Relaxed structures: Fm-3m HfN(100) on Fm-3m TiC(100)

5 cells of HfN(100) on 5 of TiC(100), with [03-1] along [01-3]; the film is strained by −4.2% and −4.2% in the plane and +1.4% along its normal. The learned potential PET-MAD placed the film on the substrate, for up to three pairs of terminations. DFT then relaxed up to 6 Å on each side of the interface, with the rest of the substrate held and the rest of the film rigid, and the same atoms of each slab alone.

The interface (30 C, 30 Hf, 30 N and 30 Ti atoms), relaxed in r2SCAN+rVV10:
120
Lattice="3.0589 6.1178 0 -6.1178 3.0589 0 0 0 38.4" pbc="T T F"
C -0.001 0 6.589
C -3.06 3.059 6.589
C -0.001 3.059 6.589
C -3.06 6.118 6.589
C -0.001 6.118 6.589
Ti -1.531 1.53 6.69
Ti -4.59 4.589 6.69
Ti -1.531 4.589 6.69
Ti 1.528 4.589 6.69
Ti -1.531 7.648 6.69
Ti -0.001 0.002 8.779
C -1.531 1.529 8.762
Ti -3.06 3.061 8.779
Ti -0.001 3.061 8.779
C -4.59 4.588 8.762
C -1.531 4.588 8.762
C 1.528 4.588 8.762
Ti -3.06 6.12 8.779
Ti -0.001 6.12 8.779
C -1.531 7.647 8.762
Ti -1.531 1.532 10.923
C -3.059 3.058 10.916
C 0 3.058 10.916
Ti -4.589 4.591 10.923
Ti -1.531 4.591 10.923
Ti 1.528 4.591 10.923
C -3.059 6.117 10.916
C 0 6.117 10.916
C 3.059 6.117 10.916
Ti -1.53 7.65 10.923
Ti -0.001 0.001 13.055
C -1.528 1.529 13.096
Ti -3.06 3.06 13.058
Ti -0.001 3.059 13.059
C -4.59 4.588 13.096
C -1.53 4.589 13.098
C 1.53 4.591 13.096
Ti -3.06 6.119 13.058
Ti 0 6.119 13.058
C -1.532 7.65 13.096
Ti -1.532 1.542 15.192
Ti -4.578 4.591 15.191
Ti -1.53 4.589 15.187
Ti 1.516 4.588 15.191
Ti -1.528 7.636 15.191
C -0.001 0.001 15.276
C -3.059 3.064 15.259
C -0.004 3.06 15.26
C -3.056 6.118 15.258
C -0.001 6.115 15.259
Ti -0.001 0 17.276
Ti 0.009 3.026 17.287
Ti -3.092 3.051 17.284
Ti 0.033 6.129 17.285
Ti -3.07 6.151 17.282
C -1.521 1.559 17.548
C -4.562 4.579 17.547
C 1.5 4.6 17.548
C -1.541 7.62 17.547
C -1.529 4.589 17.699
Hf -1.783 2.442 19.792
Hf 0.618 4.363 19.788
Hf -3.706 4.84 19.785
Hf -1.306 6.766 19.782
Hf -0.016 0.016 20.304
N 0.314 2.194 20.284
N -3.955 2.746 20.287
N 0.865 6.459 20.286
N -3.4 7.014 20.29
N -1.544 4.603 20.391
N -0.015 0.015 22.445
Hf 0.294 2.188 22.509
N -1.843 2.458 22.496
Hf -3.959 2.765 22.509
N 0.601 4.304 22.497
Hf -1.544 4.603 22.479
N -3.689 4.902 22.498
Hf 0.871 6.44 22.51
N -1.245 6.748 22.5
Hf -3.381 7.018 22.509
Hf -0.015 0.015 24.76
Hf -1.849 2.467 24.812
Hf 0.592 4.298 24.812
Hf -3.68 4.908 24.812
Hf -1.239 6.739 24.813
N 0.292 2.156 24.865
N -3.991 2.767 24.865
N -1.544 4.603 24.868
N 0.903 6.439 24.865
N -3.38 7.05 24.866
N -0.014 0.015 27.145
Hf 0.292 2.156 27.145
N -1.85 2.462 27.145
Hf -3.991 2.768 27.145
N 0.598 4.297 27.145
Hf -1.544 4.603 27.145
N -3.685 4.909 27.145
Hf 0.903 6.439 27.145
N -1.238 6.745 27.145
Hf -3.379 7.05 27.145
Hf -0.013 0.014 29.433
N 0.293 2.156 29.434
Hf -1.849 2.462 29.433
N -3.989 2.768 29.434
Hf 0.598 4.297 29.433
N -1.542 4.603 29.434
Hf -3.684 4.909 29.433
N 0.905 6.438 29.434
Hf -1.237 6.744 29.433
N -3.377 7.05 29.434
Hf 0.295 2.157 31.618
Hf -3.987 2.769 31.618
Hf -1.54 4.604 31.618
Hf 0.907 6.44 31.618
Hf -3.375 7.052 31.618
N -0.01 0.016 31.868
N -1.846 2.463 31.868
N 0.602 4.298 31.868
N -3.681 4.91 31.868
N -1.234 6.746 31.868

The strained slab of Fm-3m HfN(100) alone (30 Hf and 30 N atoms), relaxed in r2SCAN+rVV10:
60
Lattice="3.0589 6.1178 0 -6.1178 3.0589 0 0 0 25.6" pbc="T T F"
N 0.289 2.159 6.954
N -3.993 2.771 6.954
N -1.546 4.606 6.954
N 0.901 6.442 6.954
N -3.382 7.053 6.954
Hf -0.017 0.018 7.149
Hf -1.852 2.465 7.149
Hf 0.595 4.3 7.149
Hf -3.687 4.912 7.149
Hf -1.24 6.747 7.149
N -0.017 0.018 9.339
Hf 0.289 2.159 9.343
N -1.852 2.465 9.339
Hf -3.993 2.771 9.343
N 0.595 4.3 9.339
Hf -1.546 4.606 9.343
N -3.687 4.912 9.339
Hf 0.901 6.442 9.343
N -1.24 6.748 9.339
Hf -3.381 7.053 9.343
Hf -0.016 0.018 11.632
N 0.29 2.159 11.648
Hf -1.852 2.465 11.631
N -3.993 2.771 11.648
Hf 0.596 4.3 11.632
N -1.546 4.606 11.647
Hf -3.687 4.912 11.632
N 0.901 6.442 11.648
Hf -1.24 6.748 11.632
N -3.381 7.053 11.648
N -0.016 0.018 13.941
Hf 0.29 2.159 13.941
N -1.851 2.465 13.941
Hf -3.993 2.771 13.941
N 0.596 4.301 13.941
Hf -1.545 4.606 13.941
N -3.687 4.912 13.941
Hf 0.902 6.442 13.941
N -1.24 6.748 13.941
Hf -3.381 7.054 13.941
Hf -0.015 0.018 16.229
N 0.292 2.159 16.231
Hf -1.851 2.465 16.229
N -3.991 2.771 16.231
Hf 0.597 4.3 16.229
N -1.544 4.606 16.231
Hf -3.686 4.912 16.229
N 0.904 6.442 16.231
Hf -1.239 6.747 16.229
N -3.379 7.053 16.231
Hf 0.294 2.16 18.414
Hf -3.989 2.772 18.414
Hf -1.542 4.608 18.414
Hf 0.906 6.443 18.414
Hf -3.377 7.055 18.414
N -0.012 0.019 18.664
N -1.847 2.466 18.664
N 0.6 4.302 18.664
N -3.683 4.913 18.664
N -1.235 6.749 18.664
